Relaxed structures from a DFT study of CoCp2 adsorbed on Ir(111), with a quarter layer of O in fcc hollows (2×2)

They can include metastable forms and reference structures, such as a clean host or a free molecule. Learned potentials proposed many of the starting structures, and made any amorphous part.

A slab (C10CoH10Ir64O4), relaxed in r2SCAN+rVV10 with the first 32 atoms held:
89
Lattice="10.8437 0 0 -5.4218 9.3909 0 0 0 29" pbc="T T F"
Ir 0 1.565 5
Ir 2.711 1.565 5
Ir 5.422 1.565 5
Ir 8.133 1.565 5
Ir -1.355 3.913 5
Ir 1.355 3.913 5
Ir 4.066 3.913 5
Ir 6.777 3.913 5
Ir -2.711 6.261 5
Ir 0 6.261 5
Ir 2.711 6.261 5
Ir 5.422 6.261 5
Ir -4.066 8.608 5
Ir -1.355 8.608 5
Ir 1.355 8.608 5
Ir 4.066 8.608 5
Ir 1.355 0.783 7.213
Ir 4.066 0.783 7.213
Ir 6.777 0.783 7.213
Ir 9.488 0.783 7.213
Ir 0 3.13 7.213
Ir 2.711 3.13 7.213
Ir 5.422 3.13 7.213
Ir 8.133 3.13 7.213
Ir -1.355 5.478 7.213
Ir 1.355 5.478 7.213
Ir 4.066 5.478 7.213
Ir 6.777 5.478 7.213
Ir -2.711 7.826 7.213
Ir 0 7.826 7.213
Ir 2.711 7.826 7.213
Ir 5.422 7.826 7.213
Ir 1.358 2.346 9.404
Ir 4.07 2.349 9.384
Ir 6.783 2.346 9.403
Ir -1.352 2.352 9.388
Ir -2.702 4.69 9.385
Ir 0 4.691 9.39
Ir 2.717 4.691 9.38
Ir 5.422 4.691 9.383
Ir -4.061 7.044 9.384
Ir -1.352 7.039 9.404
Ir 1.36 7.044 9.384
Ir 4.072 7.041 9.405
Ir -5.415 9.388 9.379
Ir -2.709 9.387 9.384
Ir 0.006 9.386 9.38
Ir 2.711 9.386 9.382
Ir 0.054 1.587 11.619
Ir 2.659 1.594 11.637
Ir 5.47 1.593 11.633
Ir 8.073 1.586 11.621
Ir 1.361 3.849 11.626
Ir 6.767 3.85 11.621
Ir -1.355 3.91 11.605
Ir 4.065 3.913 11.561
Ir -2.663 6.296 11.621
Ir -0.056 6.299 11.63
Ir 2.772 6.295 11.63
Ir 5.37 6.292 11.636
Ir -4.066 8.607 11.561
Ir -1.356 8.551 11.635
Ir 1.357 8.606 11.562
Ir 4.068 8.551 11.633
O 1.365 5.486 12.843
O 4.066 0.783 12.861
O 9.484 0.787 12.865
O 6.776 5.472 12.862
H 8.413 3.179 13.99
C -1.548 3.747 14.246
H -0.017 2.142 14.54
H -2.378 5.795 14.576
C -0.295 3.178 14.657
C -1.547 5.115 14.68
C 0.502 4.213 15.22
C -0.27 5.408 15.234
H 1.516 4.106 15.572
H 0.055 6.37 15.599
Co -1.184 3.955 16.309
H 7.34 2.452 16.62
C 8.121 2.944 17.178
H 9.7 1.368 17.325
H 7.343 5.026 17.409
C 9.375 2.373 17.547
C 8.128 4.308 17.59
C -0.7 3.377 18.21
C -1.47 4.573 18.238
H 0.306 3.261 18.583
H -1.154 5.524 18.638

A slab (C10CoH10Ir64O4), relaxed in r2SCAN+rVV10 with the first 32 atoms held:
89
Lattice="10.8437 0 0 -5.4218 9.3909 0 0 0 29" pbc="T T F"
Ir 0 1.565 5
Ir 2.711 1.565 5
Ir 5.422 1.565 5
Ir 8.133 1.565 5
Ir -1.355 3.913 5
Ir 1.355 3.913 5
Ir 4.066 3.913 5
Ir 6.777 3.913 5
Ir -2.711 6.261 5
Ir 0 6.261 5
Ir 2.711 6.261 5
Ir 5.422 6.261 5
Ir -4.066 8.608 5
Ir -1.355 8.608 5
Ir 1.355 8.608 5
Ir 4.066 8.608 5
Ir 1.355 0.783 7.213
Ir 4.066 0.783 7.213
Ir 6.777 0.783 7.213
Ir 9.488 0.783 7.213
Ir 0 3.13 7.213
Ir 2.711 3.13 7.213
Ir 5.422 3.13 7.213
Ir 8.133 3.13 7.213
Ir -1.355 5.478 7.213
Ir 1.355 5.478 7.213
Ir 4.066 5.478 7.213
Ir 6.777 5.478 7.213
Ir -2.711 7.826 7.213
Ir 0 7.826 7.213
Ir 2.711 7.826 7.213
Ir 5.422 7.826 7.213
Ir 1.36 2.345 9.406
Ir 4.073 2.347 9.384
Ir 6.781 2.342 9.404
Ir -1.352 2.351 9.379
Ir -2.705 4.692 9.38
Ir -0.001 4.691 9.378
Ir 2.719 4.692 9.376
Ir 5.423 4.693 9.381
Ir -4.064 7.044 9.382
Ir -1.348 7.043 9.404
Ir 1.36 7.045 9.388
Ir 4.065 7.044 9.409
Ir -5.415 9.386 9.376
Ir -2.707 9.386 9.383
Ir 0.024 9.377 9.411
Ir 2.711 9.387 9.387
Ir 0.048 1.594 11.632
Ir 2.653 1.599 11.637
Ir 5.464 1.622 11.626
Ir 8.096 1.609 11.605
Ir -1.353 3.912 11.56
Ir 1.354 3.856 11.631
Ir 4.063 3.919 11.56
Ir 6.778 3.865 11.633
Ir -2.669 6.284 11.632
Ir -0.056 6.271 11.604
Ir 2.768 6.269 11.62
Ir 5.383 6.283 11.634
Ir -1.383 8.544 11.625
Ir -4.073 8.609 11.56
Ir 4.087 8.558 11.615
Ir 1.333 8.623 11.703
O 4.058 0.787 12.854
O 9.489 0.786 12.874
O 1.352 5.475 12.875
O 6.781 5.477 12.876
H 2.07 8.18 13.25
C 1.148 8.732 13.844
H 4.396 7.677 14.348
H 7.607 1.252 14.39
H -0.061 6.918 14.364
C 6.907 0.479 14.669
C 0.295 7.895 14.655
H 2.775 5.639 14.971
C 3.897 7.537 15.299
C 3.041 6.452 15.632
Co 2 8.203 15.706
C 6.177 0.397 15.883
C 0.019 8.566 15.874
H 9.829 0.011 16.409
C 3.894 8.453 16.391
H 6.206 1.118 16.686
H -0.609 8.195 16.67
C 2.527 6.685 16.946
C 3.062 7.917 17.42
H 1.821 6.057 17.467
H 2.836 8.388 18.364

A slab (C10CoH10Ir64O4), relaxed in r2SCAN+rVV10 with the first 32 atoms held:
89
Lattice="10.8437 0 0 -5.4218 9.3909 0 0 0 29" pbc="T T F"
Ir 0 1.565 5
Ir 2.711 1.565 5
Ir 5.422 1.565 5
Ir 8.133 1.565 5
Ir -1.355 3.913 5
Ir 1.355 3.913 5
Ir 4.066 3.913 5
Ir 6.777 3.913 5
Ir -2.711 6.261 5
Ir 0 6.261 5
Ir 2.711 6.261 5
Ir 5.422 6.261 5
Ir -4.066 8.608 5
Ir -1.355 8.608 5
Ir 1.355 8.608 5
Ir 4.066 8.608 5
Ir 1.355 0.783 7.213
Ir 4.066 0.783 7.213
Ir 6.777 0.783 7.213
Ir 9.488 0.783 7.213
Ir 0 3.13 7.213
Ir 2.711 3.13 7.213
Ir 5.422 3.13 7.213
Ir 8.133 3.13 7.213
Ir -1.355 5.478 7.213
Ir 1.355 5.478 7.213
Ir 4.066 5.478 7.213
Ir 6.777 5.478 7.213
Ir -2.711 7.826 7.213
Ir 0 7.826 7.213
Ir 2.711 7.826 7.213
Ir 5.422 7.826 7.213
Ir -1.351 2.349 9.387
Ir 1.359 2.346 9.409
Ir 4.071 2.347 9.385
Ir 6.782 2.346 9.408
Ir -2.704 4.692 9.381
Ir 0 4.692 9.385
Ir 2.717 4.691 9.377
Ir 5.424 4.691 9.383
Ir -4.061 7.045 9.385
Ir -1.351 7.04 9.409
Ir 1.359 7.045 9.384
Ir 4.071 7.04 9.406
Ir -5.414 9.388 9.38
Ir -2.709 9.387 9.386
Ir 0.005 9.388 9.381
Ir 2.711 9.388 9.383
Ir 0.05 1.593 11.636
Ir 2.655 1.597 11.64
Ir 5.475 1.595 11.637
Ir 8.079 1.595 11.638
Ir -1.356 3.914 11.563
Ir 1.352 3.854 11.628
Ir 4.067 3.913 11.559
Ir 6.778 3.854 11.63
Ir -2.659 6.292 11.632
Ir -0.053 6.292 11.636
Ir 2.76 6.288 11.617
Ir 5.372 6.29 11.627
Ir -1.356 8.549 11.637
Ir -4.067 8.608 11.564
Ir 1.356 8.608 11.564
Ir 4.065 8.555 11.62
O 4.065 0.784 12.86
O 9.487 0.781 12.868
O 1.352 5.481 12.874
O 6.781 5.481 12.874
H 2.813 4.294 14.159
H 5.466 4.733 14.339
H 2.196 7.352 14.254
H 4.832 7.793 14.269
C 3.392 4.317 15.073
C 2.799 7.508 15.139
C 4.204 7.74 15.15
C 4.793 4.55 15.167
Co 3.761 6.014 16.14
C 2.87 4.213 16.395
C 2.355 7.43 16.49
C 4.63 7.807 16.508
H 1.829 4.079 16.647
C 5.139 4.589 16.55
H 1.345 7.222 16.806
H 5.649 7.934 16.841
H 6.123 4.789 16.945
C 3.95 4.381 17.313
C 3.487 7.616 17.341
H 3.875 4.393 18.389
H 3.485 7.576 18.419

A slab (C10CoH10Ir64O4), relaxed in r2SCAN+rVV10 with the first 32 atoms held:
89
Lattice="10.8437 0 0 -5.4218 9.3909 0 0 0 29" pbc="T T F"
Ir 0 1.565 5
Ir 2.711 1.565 5
Ir 5.422 1.565 5
Ir 8.133 1.565 5
Ir -1.355 3.913 5
Ir 1.355 3.913 5
Ir 4.066 3.913 5
Ir 6.777 3.913 5
Ir -2.711 6.261 5
Ir 0 6.261 5
Ir 2.711 6.261 5
Ir 5.422 6.261 5
Ir -4.066 8.608 5
Ir -1.355 8.608 5
Ir 1.355 8.608 5
Ir 4.066 8.608 5
Ir 1.355 0.783 7.213
Ir 4.066 0.783 7.213
Ir 6.777 0.783 7.213
Ir 9.488 0.783 7.213
Ir 0 3.13 7.213
Ir 2.711 3.13 7.213
Ir 5.422 3.13 7.213
Ir 8.133 3.13 7.213
Ir -1.355 5.478 7.213
Ir 1.355 5.478 7.213
Ir 4.066 5.478 7.213
Ir 6.777 5.478 7.213
Ir -2.711 7.826 7.213
Ir 0 7.826 7.213
Ir 2.711 7.826 7.213
Ir 5.422 7.826 7.213
Ir -1.353 2.349 9.381
Ir 1.361 2.345 9.407
Ir 4.072 2.35 9.381
Ir 6.783 2.341 9.406
Ir -2.704 4.692 9.378
Ir 0 4.69 9.38
Ir 2.719 4.692 9.375
Ir 5.425 4.693 9.382
Ir -4.062 7.043 9.382
Ir -1.346 7.042 9.408
Ir 1.359 7.044 9.388
Ir 4.067 7.043 9.406
Ir -5.419 9.386 9.379
Ir -2.71 9.386 9.38
Ir 0.005 9.388 9.383
Ir 2.693 9.377 9.418
Ir 0.056 1.595 11.633
Ir 2.662 1.595 11.634
Ir 5.462 1.615 11.609
Ir 8.095 1.616 11.624
Ir -1.349 3.919 11.563
Ir 1.359 3.855 11.63
Ir 4.067 3.912 11.557
Ir 6.78 3.865 11.632
Ir -2.672 6.282 11.63
Ir -0.055 6.27 11.619
Ir 2.766 6.267 11.605
Ir 5.38 6.285 11.637
Ir -4.059 8.608 11.56
Ir -1.379 8.553 11.617
Ir 4.094 8.552 11.624
Ir 1.377 8.621 11.705
O 4.067 0.785 12.871
O 9.497 0.79 12.861
O 1.357 5.473 12.876
O 6.777 5.476 12.876
H 0.636 8.175 13.242
C 1.561 8.729 13.841
H -1.71 7.718 14.348
H 5.946 1.249 14.384
H 2.766 6.913 14.363
C 6.643 0.475 14.666
C 2.409 7.89 14.655
H -0.106 5.654 14.925
C -1.206 7.557 15.293
C -0.359 6.458 15.602
Co 0.699 8.198 15.698
C 7.367 0.39 15.883
C 2.68 8.559 15.876
H 3.731 0.017 16.439
C -1.187 8.454 16.4
H 7.335 1.109 16.688
H 3.304 8.185 16.675
C 0.167 6.664 16.915
H 0.872 6.021 17.419
C -0.353 7.894 17.414
H -0.115 8.346 18.364

A slab (C10CoH10Ir64O4), relaxed in rev-vdW-DF2 with the first 32 atoms held:
89
Lattice="10.9141 0 0 -5.4571 9.4519 0 0 0 29.1885" pbc="T T F"
Ir 0 1.575 5.033
Ir 2.729 1.575 5.033
Ir 5.457 1.575 5.033
Ir 8.186 1.575 5.033
Ir -1.364 3.938 5.033
Ir 1.364 3.938 5.033
Ir 4.092 3.938 5.033
Ir 6.821 3.938 5.033
Ir -2.729 6.302 5.033
Ir 0 6.302 5.033
Ir 2.729 6.302 5.033
Ir 5.457 6.302 5.033
Ir -4.092 8.664 5.033
Ir -1.364 8.664 5.033
Ir 1.364 8.664 5.033
Ir 4.092 8.664 5.033
Ir 1.364 0.788 7.26
Ir 4.092 0.788 7.26
Ir 6.821 0.788 7.26
Ir 9.55 0.788 7.26
Ir 0 3.15 7.26
Ir 2.729 3.15 7.26
Ir 5.457 3.15 7.26
Ir 8.186 3.15 7.26
Ir -1.364 5.514 7.26
Ir 1.364 5.514 7.26
Ir 4.092 5.514 7.26
Ir 6.821 5.514 7.26
Ir -2.729 7.877 7.26
Ir 0 7.877 7.26
Ir 2.729 7.877 7.26
Ir 5.457 7.877 7.26
Ir 4.095 2.364 9.446
Ir -2.721 4.721 9.446
Ir 2.733 4.723 9.441
Ir 5.457 4.723 9.444
Ir -4.089 7.09 9.445
Ir 1.367 7.089 9.446
Ir -5.452 9.45 9.441
Ir -2.727 9.45 9.446
Ir 0.005 9.449 9.442
Ir 2.729 9.448 9.444
Ir -1.362 2.367 9.451
Ir 1.366 2.362 9.472
Ir 6.826 2.362 9.471
Ir -0.001 4.722 9.452
Ir -1.361 7.086 9.471
Ir 4.098 7.087 9.473
Ir 4.092 3.939 11.636
Ir -4.093 8.664 11.636
Ir 1.365 8.663 11.636
Ir 0.049 1.597 11.693
Ir 2.681 1.603 11.711
Ir 5.501 1.601 11.706
Ir 8.13 1.597 11.697
Ir -1.364 3.939 11.68
Ir 1.369 3.88 11.7
Ir 6.809 3.882 11.693
Ir -2.686 6.336 11.691
Ir -0.05 6.337 11.701
Ir 2.784 6.334 11.703
Ir 5.41 6.33 11.709
Ir -1.365 8.613 11.706
Ir 4.093 8.611 11.705
O 1.376 5.521 12.938
O 4.092 0.787 12.955
O 9.546 0.788 12.956
O 6.823 5.51 12.957
H 8.388 3.39 14.078
C -1.585 3.872 14.337
H -0.225 2.113 14.668
H -2.216 6.007 14.657
C -0.4 3.18 14.779
C -1.454 5.24 14.772
C -0.158 5.408 15.347
C 0.492 4.136 15.352
H 1.493 3.93 15.722
H 0.26 6.342 15.712
Co -1.237 4.058 16.422
H 7.115 2.955 16.711
C 7.977 3.301 17.276
H 9.268 1.468 17.401
H 7.555 5.491 17.548
C 9.118 2.519 17.636
C 8.215 4.643 17.713
C -0.867 3.37 18.323
C -1.427 4.681 18.373
H 0.107 3.074 18.703
H -0.955 5.564 18.797

A slab (C10CoH10Ir64O4), relaxed in vdW-DF2 with the first 32 atoms held:
89
Lattice="11.2731 0 0 -5.6365 9.7628 0 0 0 30.1484" pbc="T T F"
Ir 0 1.627 5.198
Ir 2.818 1.627 5.198
Ir 5.637 1.627 5.198
Ir 8.455 1.627 5.198
Ir -1.409 4.068 5.198
Ir 1.409 4.068 5.198
Ir 4.227 4.068 5.198
Ir 7.045 4.068 5.198
Ir -2.818 6.509 5.198
Ir 0 6.509 5.198
Ir 2.818 6.509 5.198
Ir 5.637 6.509 5.198
Ir -4.227 8.949 5.198
Ir -1.409 8.949 5.198
Ir 1.409 8.949 5.198
Ir 4.227 8.949 5.198
Ir 1.409 0.814 7.499
Ir 4.227 0.814 7.499
Ir 7.045 0.814 7.499
Ir 9.864 0.814 7.499
Ir 0 3.254 7.499
Ir 2.818 3.254 7.499
Ir 5.637 3.254 7.499
Ir 8.455 3.254 7.499
Ir -1.409 5.695 7.499
Ir 1.409 5.695 7.499
Ir 4.227 5.695 7.499
Ir 7.045 5.695 7.499
Ir -2.818 8.136 7.499
Ir 0 8.136 7.499
Ir 2.818 8.136 7.499
Ir 5.637 8.136 7.499
Ir -1.407 2.441 9.748
Ir 4.229 2.441 9.748
Ir -2.811 4.877 9.743
Ir 2.824 4.877 9.742
Ir 5.637 4.879 9.747
Ir -4.225 7.322 9.746
Ir 1.411 7.322 9.747
Ir -5.63 9.759 9.741
Ir -2.817 9.761 9.747
Ir 0.007 9.759 9.742
Ir 2.819 9.76 9.747
Ir 1.409 2.441 9.772
Ir 7.046 2.441 9.773
Ir 0.001 4.88 9.75
Ir -1.409 7.322 9.772
Ir 4.228 7.322 9.776
Ir -1.409 4.064 12.014
Ir 4.227 4.068 12.008
Ir -4.226 8.947 12.008
Ir 1.411 8.946 12.008
Ir 0.09 1.669 12.103
Ir 2.724 1.679 12.118
Ir 5.72 1.676 12.116
Ir 8.353 1.677 12.11
Ir 1.411 3.959 12.108
Ir 7.038 3.963 12.109
Ir -2.736 6.565 12.104
Ir -0.101 6.57 12.111
Ir 2.915 6.566 12.113
Ir 5.542 6.565 12.119
Ir 4.229 8.85 12.117
Ir -1.412 8.851 12.117
O 4.224 0.815 13.28
O 9.859 0.818 13.282
O 1.412 5.701 13.257
O 7.043 5.694 13.28
H 9.709 2.53 14.966
H 8.406 4.904 15.065
C -1.13 3.487 15.204
C -1.82 4.741 15.269
H 1.007 2.965 15.64
C 0.234 3.716 15.589
C -0.878 5.744 15.679
H -1.092 6.793 15.807
C 0.39 5.11 15.87
H 1.306 5.599 16.161
Co -1.036 4.269 17.174
H 8.929 1.923 18.123
H 7.592 4.265 18.233
C 9.33 2.866 18.457
C 8.621 4.109 18.515
H 0.196 2.374 18.92
C -0.593 3.108 18.878
C -1.74 5.118 18.974
H -1.968 6.164 19.102
C -0.471 4.498 19.207
H 0.427 4.994 19.538
